Relaxed structures: I4/mcm Ir3Si(101) on Pn-3m SiC2N4(111)

3 cells of Ir3Si(101) on 1 of SiC2N4(111), with [10-1] along [10-1]; the film is strained by +3.7% and −1.4% in the plane and −0.8% along its normal. The learned potential PET-MAD placed the film on the substrate, for up to three pairs of terminations. DFT then relaxed up to 6 Å on each side of the interface, with the rest of the substrate held and the rest of the film rigid, and the same atoms of each slab alone.

The interface (20 C, 54 Ir, 40 N and 28 Si atoms), relaxed in r2SCAN+rVV10:
142
Lattice="9.3895 0 0 -4.6948 8.1316 0 0 0 43.2" pbc="T T F"
N 8.793 0.703 6.721
C 9.077 0.356 7.816
N 6.001 3.001 8.038
C 7.084 3.463 8.021
N -1.151 3.871 7.957
N 3.278 3.529 8.239
C 2.34 4.25 8.219
N 1.425 5.08 8.172
Si -0.212 5.194 8.193
N -0.926 6.671 8.194
C -0.659 7.87 8.294
N 4.189 0.91 8.35
Si 4.546 2.525 8.789
N -4.589 8.114 8.956
N 4.724 2.707 10.406
Si 0.005 -0.001 10.589
N -0.004 1.574 11.226
N -3.327 7.349 11.232
N 3.327 7.348 11.221
C 0 2.711 11.604
C 4.695 2.711 11.604
C -2.347 6.776 11.604
C 2.347 6.776 11.604
N 0 3.844 12.004
N -1.366 6.21 12.004
N 1.366 6.21 12.004
Si 0 5.421 12.562
N 4.695 2.711 12.806
N 0 5.421 14.235
Si 4.695 2.711 14.479
N 3.329 1.922 15.036
N 6.061 1.922 15.036
N 4.695 4.288 15.036
C 2.347 1.355 15.437
C 7.042 1.355 15.437
C 0 5.421 15.437
C 4.695 5.421 15.437
N 1.366 0.789 15.838
N 8.024 0.789 15.838
N 4.695 6.554 15.838
Si 0 0 16.395
N 0 5.421 16.639
N 0 0 18.068
Si 0 5.421 18.312
N -1.366 4.632 18.869
N 1.366 4.632 18.869
N 0 6.998 18.869
C 0 0 19.27
C 4.695 0 19.27
C -2.347 4.066 19.27
C 2.347 4.066 19.27
N 4.702 1.145 19.622
N 3.335 3.508 19.66
N 6.065 3.513 19.694
Si 4.694 2.71 20.195
N 0.036 0.075 20.476
N 4.674 2.666 21.875
Si 4.67 7.662 22.076
N 1.383 5.375 22.249
N 3.564 6.418 22.228
C 2.46 5.92 22.273
N -3.176 7.099 22.523
N -0.402 3.299 22.578
C -0.435 2.121 22.781
C -2.163 6.494 22.784
C 4.471 2.273 22.987
N -0.498 0.9 23.053
N -1.122 5.942 23.103
Si 0.208 4.77 23.379
N 4.309 1.906 24.154
Ir 8.524 0.846 25.318
Ir -0.901 6.326 25.32
Ir 3.879 3.686 25.389
Ir 1.164 4.464 25.472
Ir 5.862 1.776 25.624
Si 1.147 2.062 25.608
Si 5.91 4.815 25.589
Si 1.212 7.438 25.556
Ir -3.513 7.238 25.654
Ir 3.26 0.869 25.765
Ir -1.422 3.534 25.811
Ir 3.292 6.215 25.794
Ir 7.153 0.157 27.455
Ir 2.431 2.906 27.482
Ir -2.232 5.598 27.496
Si -0.14 4.481 27.629
Si 4.518 1.736 27.679
Ir -0.149 1.899 27.716
Si 4.544 7.184 27.672
Ir -0.131 7.323 27.698
Ir 4.551 4.643 27.761
Ir 1.995 0.198 28.002
Ir 6.648 2.881 28.011
Ir 1.966 5.594 28.019
Ir 5.664 0.887 29.592
Ir 0.94 3.601 29.59
Ir 5.664 6.317 29.602
Ir 3.111 1.894 29.902
Si 7.812 1.909 29.881
Ir -1.586 4.602 29.917
Si 3.111 4.599 29.886
Si -1.567 7.318 29.871
Ir 3.122 7.324 29.907
Ir 0.584 0.884 30.199
Ir 5.279 3.595 30.199
Ir 0.584 6.305 30.199
Ir 4.196 0.209 31.76
Ir -0.499 2.92 31.76
Ir 4.196 5.63 31.76
Ir 6.404 1.86 32.014
Si 1.688 1.963 32.049
Ir 1.709 4.57 32.014
Si 6.383 4.674 32.049
Ir -2.986 7.281 32.014
Si 1.688 7.384 32.049
Ir 8.604 0.158 32.379
Ir 3.909 2.869 32.379
Ir -0.785 5.579 32.379
Ir 2.742 0.87 33.917
Ir -1.952 3.58 33.917
Ir 2.742 6.291 33.917
Ir 0.241 1.918 34.157
Ir 4.936 4.629 34.157
Ir 0.241 7.34 34.157
Si 4.918 1.831 34.339
Si 0.224 4.541 34.339
Si 4.918 7.251 34.339
Ir 7.12 0.912 34.433
Ir 2.425 3.623 34.433
Ir -2.269 6.333 34.433
Ir 1.384 0.218 36.138
Ir 6.079 2.929 36.138
Ir 1.384 5.639 36.138
Ir 3.483 1.993 36.317
Ir -1.212 4.704 36.317
Ir 3.483 7.415 36.317
Si 8.208 1.723 36.434
Si 3.513 4.433 36.434
Si -1.182 7.144 36.434
Ir 5.538 0.237 36.474
Ir 0.844 2.947 36.474
Ir 5.538 5.658 36.474

The strained slab of I4/mcm Ir3Si(101) alone (54 Ir and 18 Si atoms), relaxed in r2SCAN+rVV10:
72
Lattice="9.3895 0 0 -4.6948 8.1316 0 0 0 25.6" pbc="T T F"
Ir 8.603 0.916 7.26
Si 1.245 2.155 7.321
Ir 3.909 3.627 7.26
Si 5.94 4.866 7.321
Ir -0.786 6.337 7.26
Si 1.245 7.576 7.321
Ir 5.94 1.871 7.453
Ir 1.245 4.582 7.453
Ir -3.45 7.292 7.453
Ir 3.347 0.886 7.627
Ir -1.348 3.597 7.627
Ir 3.347 6.307 7.627
Ir 7.135 0.198 9.302
Ir 2.441 2.908 9.302
Ir -2.254 5.619 9.302
Si 4.557 1.809 9.495
Si -0.137 4.52 9.495
Si 4.557 7.23 9.495
Ir -0.118 1.947 9.564
Ir 4.576 4.657 9.564
Ir -0.119 7.368 9.564
Ir 1.998 0.217 9.842
Ir 6.693 2.928 9.842
Ir 1.998 5.638 9.842
Ir 5.661 0.918 11.422
Ir 0.966 3.628 11.422
Ir 5.661 6.339 11.422
Ir 3.127 1.914 11.719
Si 7.832 1.909 11.702
Ir -1.568 4.625 11.719
Si 3.137 4.619 11.702
Si -1.557 7.33 11.702
Ir 3.127 7.335 11.719
Ir 0.596 0.908 12.027
Ir 5.291 3.618 12.027
Ir 0.596 6.329 12.027
Ir 4.208 0.233 13.587
Ir -0.486 2.943 13.587
Ir 4.208 5.654 13.587
Ir 6.416 1.883 13.841
Ir 1.721 4.594 13.841
Ir -2.974 7.304 13.841
Si 1.7 1.987 13.876
Si 6.395 4.697 13.876
Si 1.7 7.408 13.876
Ir 8.616 0.182 14.207
Ir 3.922 2.892 14.207
Ir -0.773 5.603 14.207
Ir 2.754 0.893 15.745
Ir -1.94 3.604 15.745
Ir 2.754 6.314 15.745
Ir 0.253 1.942 15.985
Ir 4.948 4.653 15.985
Ir 0.253 7.363 15.985
Si 4.931 1.854 16.167
Si 0.236 4.565 16.167
Si 4.931 7.275 16.167
Ir 7.132 0.936 16.261
Ir 2.437 3.646 16.261
Ir -2.257 6.357 16.261
Ir 1.396 0.242 17.966
Ir 6.091 2.952 17.966
Ir 1.396 5.663 17.966
Ir 3.495 2.017 18.145
Ir -1.2 4.728 18.145
Ir 3.495 7.438 18.145
Ir 5.551 0.26 18.302
Si 8.22 1.746 18.262
Ir 0.856 2.971 18.302
Si 3.525 4.457 18.262
Ir 5.551 5.681 18.302
Si -1.17 7.167 18.262
